Relaxed structures: amorphous Hf70Al24Zr6 oxide

A learned potential made each cell by melting and quenching, and DFT then relaxed it at 0 K.

A cell of the glass, with its volume free (Al8Hf24O64Zr2), relaxed in r2SCAN+rVV10:
98
Lattice="10.6134 0 0 0 10.6134 0 0 0 10.6134" pbc="T T T"
Hf 3.694 9.177 0.011
O 9.078 3.092 0.221
O 2.884 3.287 0.216
O 8.852 8.755 0.157
Hf 9.278 5.122 0.634
O 5.708 9.787 0.596
Hf 1.74 1.392 0.729
Hf 5.583 6.175 0.686
Al 2.398 4.866 0.989
O 0.621 4.846 1.164
O 8.308 0.645 1.324
O 7.319 5.252 1.259
Hf 0.043 8.361 1.267
O 5.932 2.416 1.411
O 0.841 10.274 1.459
O 3.778 5.837 1.624
O 3.543 8.893 2.033
O 0.282 1.976 2.142
O 6.382 7.559 2.107
O 3.064 1.754 2.24
Hf 8.843 2.334 2.202
O 9.5 6.766 2.176
O 9.16 4.397 2.639
O 1.326 7.268 2.643
Hf 5.485 9.359 2.598
O 2.245 4.467 2.852
Al 10.478 0.234 3.007
O 5.483 4.646 3.047
Al 7.287 4.808 2.992
O 9.762 9.209 2.974
Hf 0.335 5.419 3.159
Hf 5.387 2.506 3.32
Al 3.835 5.111 3.391
Zr 8.168 7.893 3.404
O 5.302 0.561 3.454
O 7.404 3.066 3.572
Hf 1.935 2.454 3.743
Hf 2.808 8.149 3.839
O 7.07 9.435 3.931
O 9.181 1.287 3.969
O 1.177 0.592 4.152
O 0.356 3.597 4.195
O 7.401 6.058 4.201
O 3.784 3.337 4.401
O 4.475 9.009 4.41
O 3.437 6.319 4.682
O 0.63 5.923 5.248
O 9.129 7.452 5.218
O 1.591 8.97 5.16
O 5.998 2.155 5.336
Hf 5.813 10.458 5.442
Hf 8.14 2.37 5.564
Al 8.229 5.99 5.739
O 8.981 4.379 5.764
O 1.919 2.347 5.897
Hf 0.468 4.021 6.137
Hf 0.281 7.83 6.111
Hf 0.82 0.513 6.174
O 7.621 0.535 6.323
Hf 4.193 2.766 6.375
Al 3.302 6.093 6.525
O 6.037 8.886 6.52
O 4.313 0.701 6.582
O 10.026 2.049 6.643
O 9.992 9.731 6.63
O 2.611 4.485 6.945
O 5.443 4.093 6.975
O 2.039 7.171 7.204
O 7.54 6.423 7.282
O 4.696 6.482 7.459
Al 8.548 10.274 7.507
O 1.864 0.106 7.713
O 7.821 3.181 7.778
O 10.242 7.419 7.965
Al 3.501 0.429 8.198
O 0.236 4.131 8.17
Hf 5.595 8.027 8.19
Hf 6.678 4.841 8.313
O 3.628 2.332 8.381
O 7.636 9.098 8.536
O 4.263 9.492 8.632
O 8.918 0.701 8.929
Hf 9.439 2.681 8.871
Hf 2.099 3.611 8.903
Hf 1.337 7.052 9.107
Hf 8.63 7.342 9.188
O 8.581 5.212 9.359
O 6.227 1.205 9.504
O 6.678 6.818 9.606
O 0.848 2.166 9.654
O 2.249 5.446 9.804
O 5.486 4.392 9.955
O 4.407 7.428 10.138
O 3.308 0.603 10.227
Hf 7.52 10.453 10.348
Zr 4.963 2.395 10.36
O 10.332 6.793 10.373
O 1.72 8.504 10.364

A cell of the glass, with its volume free (Al8Hf24O64Zr2), relaxed in r2SCAN+rVV10:
98
Lattice="10.4606 0 0 0 10.4606 0 0 0 10.4606" pbc="T T T"
O 1.909 4.763 0.006
O 7.326 5.964 0.078
Hf 9.196 9.093 0.149
O 7.969 0.492 0.185
Al 4.586 0.435 0.404
O 4.555 7.273 0.453
O 2.973 10.304 0.646
Hf 0.802 3.229 0.733
O 9.979 7.15 0.813
Al 3.14 8.346 0.806
Hf 6.66 4.307 1.003
O 2.043 6.924 1.128
O 7.512 8.306 1.099
O 0.469 9.87 1.096
Hf 3.556 5.441 1.227
O 5.559 1.015 1.718
Al 7.367 0.964 1.711
O 10.031 4.42 2.078
O 1.573 2.032 2.163
O 7.454 2.703 2.166
O 5.028 4.037 2.231
Al 7.84 7.082 2.334
Zr 0.539 6.309 2.495
O 3.126 8.875 2.48
Hf 1.796 0.049 2.694
O 2.166 4.723 2.664
O 7.298 5.387 2.687
O 4.254 6.442 2.969
O 7.74 0.015 3.073
O 9.306 7.046 3.317
Hf 5.39 2.337 3.4
O 3.576 1.38 3.57
Hf 8.847 3.685 3.623
O 6.995 7.786 3.72
O 1.357 7.515 3.916
O 0.222 10.405 4.031
Hf 2.209 3.255 4.103
O 0.218 2.9 4.223
Zr 5.457 5.286 4.151
Hf 3.368 7.829 4.237
O 4.22 3.628 4.547
O 6.741 3.603 4.533
Hf 6.776 9.588 4.506
O 4.821 9.22 4.564
O 2.429 9.772 4.621
O 8.548 2.038 4.85
O 5.897 1.113 5.049
O 9.354 5.024 5.021
Hf 8.463 6.959 5.241
Al 0.93 8.92 5.255
Hf 3.875 0.468 5.475
Hf 10.344 1.329 5.572
O 4.115 6.058 5.594
O 6.589 6.188 5.598
O 2.124 1.712 5.679
O 1.727 4.613 5.667
O 10.067 7.963 5.945
O 7.746 8.858 6.07
O 2.398 8.024 6.206
Hf 7.198 2.463 6.271
O 0.471 10.13 6.595
Hf 10.372 4.74 6.883
Al 2.814 5.484 6.869
O 8.675 0.871 6.999
Al 5.483 6.084 6.975
O 4.289 1.736 7.122
O 8.813 6.15 7.139
O 4.819 9.655 7.069
O 0.413 2.745 7.214
O 6.056 4.321 7.288
Hf 9.268 9.261 7.432
O 8.51 3.487 7.506
Hf 2.284 2.173 7.744
O 1.332 5.978 7.764
Hf 3.344 8.494 7.813
O 3.262 3.962 7.893
O 3.996 6.583 7.91
O 2.579 0.045 8.06
O 6.548 1.585 8.083
Al 5.131 0.489 8.263
O 6.485 6.701 8.296
Hf 7.894 5.188 8.639
Hf 5.062 3.333 8.728
Hf 8.542 1.745 9.042
O 10.439 8.34 9.017
O 7.913 8.805 9.012
O 9.9 0.189 9.118
O 9.861 5.175 9.175
O 4.466 1.633 9.622
O 2.378 8.335 9.596
O 1.616 1.894 9.688
O 7.089 3.407 9.709
Hf 0.81 6.535 9.695
O 5.242 9.678 9.68
Hf 1.372 10.309 9.698
Hf 6.332 7.831 9.94
O 4.856 4.557 10.316
O 9.601 2.692 10.379

A cell of the glass, with its volume free (Al8Hf24O64Zr2), relaxed in r2SCAN+rVV10:
98
Lattice="10.5464 0 0 0 10.5464 0 0 0 10.5464" pbc="T T T"
Hf 2.465 7.467 0.071
O 1.483 9.361 0.126
O 0.346 4.293 0.273
O 9.717 0.113 0.525
O 1.392 2.028 0.863
Al 9.086 4.825 0.89
Hf 5.635 5.449 0.857
O 7.644 6.011 0.946
Al 7.714 7.767 0.889
O 8.849 3.017 1.102
Hf 2.239 4.01 1.055
O 6.169 8.503 1.094
O 6.01 1.323 1.255
O 4.161 4.062 1.574
O 2.094 5.991 1.595
O 3.307 8.257 1.699
O 3.216 0.548 1.846
Hf 4.799 9.67 1.869
O 8.801 8.282 2.113
O 6.527 4.024 2.187
Hf 7.437 2.241 2.332
Hf 10.1 9.839 2.319
O 9.732 5.374 2.486
O 5.35 6.25 2.636
O 1.566 3.554 2.89
O 0.663 8.129 2.881
O 8.295 0.445 3.056
Hf 2.219 1.553 3.183
O 0.376 0.827 3.324
Hf 2.526 7.107 3.297
Zr 4.895 4.207 3.518
Hf 9.56 7.076 3.605
O 5.811 10.375 3.69
O 8.858 2.902 3.904
O 4.246 8.387 3.902
O 3.812 2.551 3.967
O 6.334 2.481 4.142
Hf 0.017 4.156 4.067
Al 7.478 9.691 4.124
O 3.618 5.714 4.296
O 7.307 7.888 4.276
O 9.441 9.424 4.349
O 0.942 5.921 4.449
O 2.994 0.254 4.521
Hf 5.54 6.938 4.624
Hf 9.508 1.144 4.87
O 8.814 5.19 4.933
Hf 4.909 1.175 4.986
O 6.087 5.02 4.987
Al 3.475 9.274 5.231
O 2.161 8.157 5.281
O 0.476 2.657 5.391
Hf 7.495 3.606 5.481
O 9.876 7.327 5.592
O 7.771 10.403 5.795
O 0.16 0.239 6.26
O 8.507 2.134 6.427
Zr 1.216 6.84 6.425
Hf 9.42 9.108 6.433
O 4.538 10.115 6.363
O 2.978 2.367 6.491
Al 8.745 6.044 6.508
O 4.824 7.27 6.503
O 5.853 2.095 6.58
Hf 1.239 1.677 7.22
O 7.625 4.767 7.2
O 10.276 5.496 7.157
O 8.1 7.541 7.179
O 0.428 8.4 7.643
Hf 7.458 0.88 7.791
O 4.762 4.429 7.763
Hf 4.3 2.566 7.91
O 2.205 5.828 7.915
Hf 4.289 6.267 8.15
O 8.933 10.032 8.184
O 2.987 0.687 8.324
O 6.433 9.432 8.372
Hf 4.5 9.791 8.434
O 0.661 3.118 8.543
Al 7.294 7.945 8.645
O 3.457 8.129 8.826
O 5.68 1.299 8.917
Al 7.252 4.825 8.909
Hf 0.353 5.179 8.977
O 0.635 0.643 9.071
O 8.421 1.965 9.104
O 6.331 6.449 9.082
Hf 10.322 9.183 9.477
O 8.907 4.968 9.567
O 0.6 7.025 9.914
O 8.51 8.163 9.922
O 3.683 2.56 10.027
O 6.244 3.848 10.036
Hf 10.064 2.097 10.174
O 3.917 5.974 10.237
Hf 2.462 0.637 10.371
Al 5.449 2.262 10.444
O 4.242 10.122 10.421

A cell of the glass, with its volume free (Al8Hf24O64Zr2), relaxed in r2SCAN+rVV10:
98
Lattice="10.4031 0 0 0 10.4031 0 0 0 10.4031" pbc="T T T"
Hf 5.73 7.889 0.082
O 9.696 4.236 0.386
O 3.992 4.105 0.592
Hf 2.721 5.811 0.62
O 4.294 9.37 0.577
O 3.765 1.502 0.722
O 8.877 1.515 0.845
O 8.979 6.885 0.94
O 6.862 9.625 0.999
O 9.465 9.441 1.12
O 1.065 2.085 1.245
Al 7.767 2.875 1.202
O 1.666 9.727 1.291
O 6.198 1.974 1.377
O 1.052 7.032 1.495
O 6.341 7.305 1.833
Hf 5.168 0.204 1.934
O 1.684 4.601 1.991
Hf 10.014 5.419 2.047
Hf 10.4 0.598 2.131
Hf 2.919 2.937 2.051
O 3.553 6.797 2.218
Hf 8.087 8.179 2.323
O 8.352 3.976 2.428
Hf 2.177 8.282 2.841
O 4.385 3.975 3.049
O 4.288 1.562 3.299
O 3.801 9.579 3.294
O 8.874 6.663 3.372
O 9.235 1.399 3.582
O 6.355 9.863 3.558
O 1.248 10.088 3.741
O 1.906 2.39 3.827
Hf 4.424 5.815 3.866
O 8.93 9.335 3.883
O 10.292 4.661 3.974
Hf 8.681 3.238 4.229
O 6.855 2.24 4.34
Al 5.112 2.854 4.326
O 0.887 7.524 4.291
O 5.987 6.891 4.513
Hf 2.927 0.698 4.691
O 3.439 7.604 4.697
O 2.706 5.305 4.846
Hf 5.195 8.685 4.776
Hf 7.686 0.341 4.916
Hf 1.392 3.837 5.104
O 7.887 4.832 5.117
O 5.28 4.406 5.217
Hf 9.341 6.266 5.279
Hf 0.154 9.401 5.405
Al 2.062 6.873 5.638
O 3.931 2.317 5.663
O 10.035 2.964 5.821
O 4.204 10.076 5.947
O 9.294 0.384 6.179
O 1.462 0.67 6.174
O 0.652 5.699 6.219
O 9.169 8.058 6.179
O 6.658 9.182 6.183
O 6.634 1.223 6.64
Hf 6.512 5.038 6.568
O 1.492 8.365 6.572
O 1.975 3.48 7.079
O 8.257 6.013 7.181
O 5.672 6.774 7.222
Al 3.669 2.986 7.27
Hf 0.187 1.759 7.368
O 2.88 6.514 7.356
Hf 5.239 0.046 7.685
Zr 7.649 7.932 7.667
O 7.395 3.724 7.824
Al 7.467 2.007 7.932
O 4.688 4.306 7.972
Zr 1.096 5.305 8.212
Al 4.378 6.059 8.153
Al 2.246 8.27 8.152
O 4.15 1.739 8.448
O 8.938 1.286 8.513
O 10.123 3.683 8.458
O 3.556 9.434 8.486
O 6.328 9.155 8.836
O 9.953 6.36 8.99
O 8.89 8.853 9.047
O 1.116 9.332 9.12
O 6.494 1.269 9.234
O 1.287 1.62 9.157
Hf 8.379 5.028 9.252
O 7.13 6.664 9.405
O 1.839 7 9.484
O 1.831 4.335 9.796
O 4.34 6.55 9.829
Hf 8.108 0.032 10.021
Hf 2.548 0.116 10
Hf 5.194 2.794 10.115
Al 0.563 3.052 10.103
Hf 0.03 7.95 10.226
O 7.009 3.851 10.326

A cell of the glass, with its volume free (Al8Hf24O64Zr2), relaxed in r2SCAN+rVV10:
98
Lattice="10.4489 0 0 0 10.4489 0 0 0 10.4489" pbc="T T T"
O 0.749 6.019 0.031
O 6.895 1.252 0.062
O 2.531 3.93 0.192
O 2.501 7.91 0.404
Al 0.556 0.348 0.46
Hf 0.38 3.994 0.671
Hf 7.67 3.015 0.787
Al 4.03 8.58 0.796
Al 7.878 10.446 0.884
O 4.657 4.93 1.123
O 4.559 10.304 1.107
O 7.641 6.334 1.152
O 5.342 7.471 1.345
O 9.515 0.165 1.393
O 9.468 2.865 1.658
O 7.188 9.104 1.731
Hf 1.356 7.167 1.803
O 9.941 8.059 1.941
O 1.405 10.208 1.924
Al 8.953 6.609 2.321
O 6.803 3.814 2.359
Hf 3.307 3.996 2.398
O 10.38 5.543 2.368
Hf 6.017 5.741 2.437
O 4.175 2.172 2.485
O 1.36 3.494 2.539
O 7.515 1.486 2.629
O 3.684 8.724 2.736
Hf 3.207 0.321 2.787
O 2.599 5.918 2.868
Al 10.264 9.647 2.888
Hf 5.778 8.899 3.114
Al 9.142 2.12 3.189
O 7.792 6.171 3.611
Hf 5.911 2.323 3.673
O 5.12 0.258 3.821
O 4.929 4.448 3.764
O 1.445 8.074 3.797
O 5.346 7.044 3.853
O 9.837 0.713 3.962
O 9.301 3.568 4.19
Hf 0.881 4.599 4.294
O 2.261 0.887 4.375
O 9.561 8.788 4.411
Hf 3.365 7.25 4.459
O 2.809 3.814 4.666
O 6.921 9.037 4.808
O 9.945 5.97 5.125
Hf 8.221 4.986 5.169
O 7.075 1.07 5.343
O 6.685 3.599 5.263
O 3.877 8.899 5.346
O 4.683 2.133 5.49
O 1.886 6.245 5.528
Hf 0.414 7.694 5.57
Hf 8.821 10.351 5.556
O 0.695 3.273 5.838
Hf 2.454 2.127 5.886
Hf 4.633 4.252 5.935
Hf 5.091 10.407 5.952
O 4.413 6.241 6.213
Al 7.014 7.929 6.188
O 7.4 6.264 6.562
O 0.267 9.527 6.713
O 3.352 0.437 6.893
Hf 7.095 2.336 6.928
O 8.32 8.879 6.918
O 8.999 1.469 7.033
O 5.723 8.685 7.087
O 8.658 3.924 7.178
Al 10.249 2.86 7.311
O 3.294 3.432 7.393
O 1.192 1.603 7.61
O 5.915 4.004 7.637
O 0.062 7.061 7.651
O 5.943 0.892 7.79
Hf 4.395 7.425 7.918
O 2.511 8.105 7.884
Hf 1.863 10 7.94
O 0.785 4.021 8.511
Hf 9.429 8.618 8.524
Zr 7.706 5.162 8.607
Hf 1.398 5.953 8.637
O 3.378 5.821 8.773
Hf 2.38 2.5 9.13
O 5.867 6.358 9.068
O 8.41 6.988 9.176
O 2.901 0.492 9.477
O 0.411 9.751 9.466
Hf 4.666 4.497 9.61
O 4.945 8.812 9.591
Hf 5.038 0.585 9.66
O 4.421 2.485 9.678
O 8.007 9.426 9.798
O 6.603 4.123 9.992
O 9.013 4.125 10.005
O 0.806 2.005 10.397
Zr 6.851 7.795 10.355

A cell of the glass, with its volume free (Al10Hf24O67Zr2), relaxed in r2SCAN+rVV10:
103
Lattice="10.7888 0 0 0 10.7888 0 0 0 10.7888" pbc="T T T"
Hf 5.716 6.989 0.1
Al 4.964 10.496 0.176
Hf 0.318 4.452 0.361
O 5.692 5.009 0.42
Hf 6.411 3.124 0.701
O 4.348 3.037 0.997
O 3.56 9.845 1.026
O 2.211 1.295 1.103
O 7.459 7.233 1.128
O 2.113 4.219 1.339
Hf 9.314 9.712 1.263
O 5.663 0.868 1.366
Al 9.058 6.414 1.352
Hf 0.062 1.398 1.468
O 8.888 0.955 1.772
O 4.99 7.758 1.827
O 9.935 7.877 1.84
O 10.322 3.35 1.947
O 2.156 7.847 1.926
O 0.237 5.631 2.105
Hf 3.789 1.681 2.358
Al 6.544 8.303 2.402
O 7.664 9.648 2.377
O 0.166 10.238 2.397
O 7.024 2.759 2.558
O 8.525 5.315 2.685
Hf 3.512 8.955 3.031
Hf 6.909 0.599 3.237
Hf 0.683 7.288 3.175
Hf 1.238 3.952 3.271
O 0.585 1.797 3.435
Hf 8.796 3.22 3.355
O 5.466 9.651 3.442
O 3.002 0.129 3.63
O 2.92 2.865 3.771
O 6.826 7.393 3.873
O 5.165 1.557 4.015
O 1.969 5.745 4.068
O 1.679 8.781 4.231
Hf 0.848 10.651 4.226
O 8.384 1.532 4.388
O 4.851 4.906 4.354
Hf 8.256 6.176 4.492
O 9.867 7.463 4.472
O 4.173 7.69 4.484
O 10.392 4.115 4.595
Al 3.585 6.05 4.759
O 7.722 4.192 4.902
O 7.065 10.314 5.207
Hf 5.961 8.615 5.261
Hf 3.644 1.481 5.39
O 10.058 10.191 5.415
Hf 5.842 3.913 5.665
O 1.741 0.903 5.79
O 7.56 7.726 6.227
Zr 8.281 0.751 6.347
O 9.123 5.935 6.316
Hf 9.563 8.384 6.334
O 6.476 2.038 6.383
O 3.496 5.878 6.524
O 4.054 3.07 6.609
Hf 10.141 4.176 6.608
O 9.853 2.072 6.663
O 4.268 0.2 6.832
O 6.265 5.457 6.911
Al 0.699 1.539 6.998
O 4.893 8.125 6.978
O 1.21 3.191 7.143
O 0.698 5.569 7.335
Al 7.8 6.202 7.624
Al 4.912 6.437 7.617
O 0.341 8.394 7.593
O 8.886 9.912 7.607
Hf 2.544 4.576 7.772
Al 4.452 9.565 7.887
Hf 5.718 1.376 8.15
O 8.588 4.366 8.083
O 6.184 10.123 8.217
O 0.979 0.564 8.43
O 7.836 1.433 8.369
O 8.99 7.334 8.361
O 4.207 5.334 8.813
Hf 0.029 6.716 8.892
O 6.507 7.165 8.881
Hf 10.418 9.82 9.012
Al 7.927 3.065 9.077
O 3.331 9.034 9.081
Al 7.212 8.966 9.166
O 2.959 3.17 9.336
O 6.102 2.913 9.389
O 4.256 0.732 9.653
O 1.55 5.337 9.692
Hf 2.184 1.464 9.903
O 0.643 8.263 10.064
O 8.672 9.394 10.12
O 0.495 2.556 10.431
O 5.997 9.136 10.536
O 9.784 5.894 10.561
Hf 3.599 4.624 10.723
O 10.77 10.745 10.748
O 8.264 3.34 10.756
O 3.657 6.691 10.787
Zr 2.558 8.338 10.771
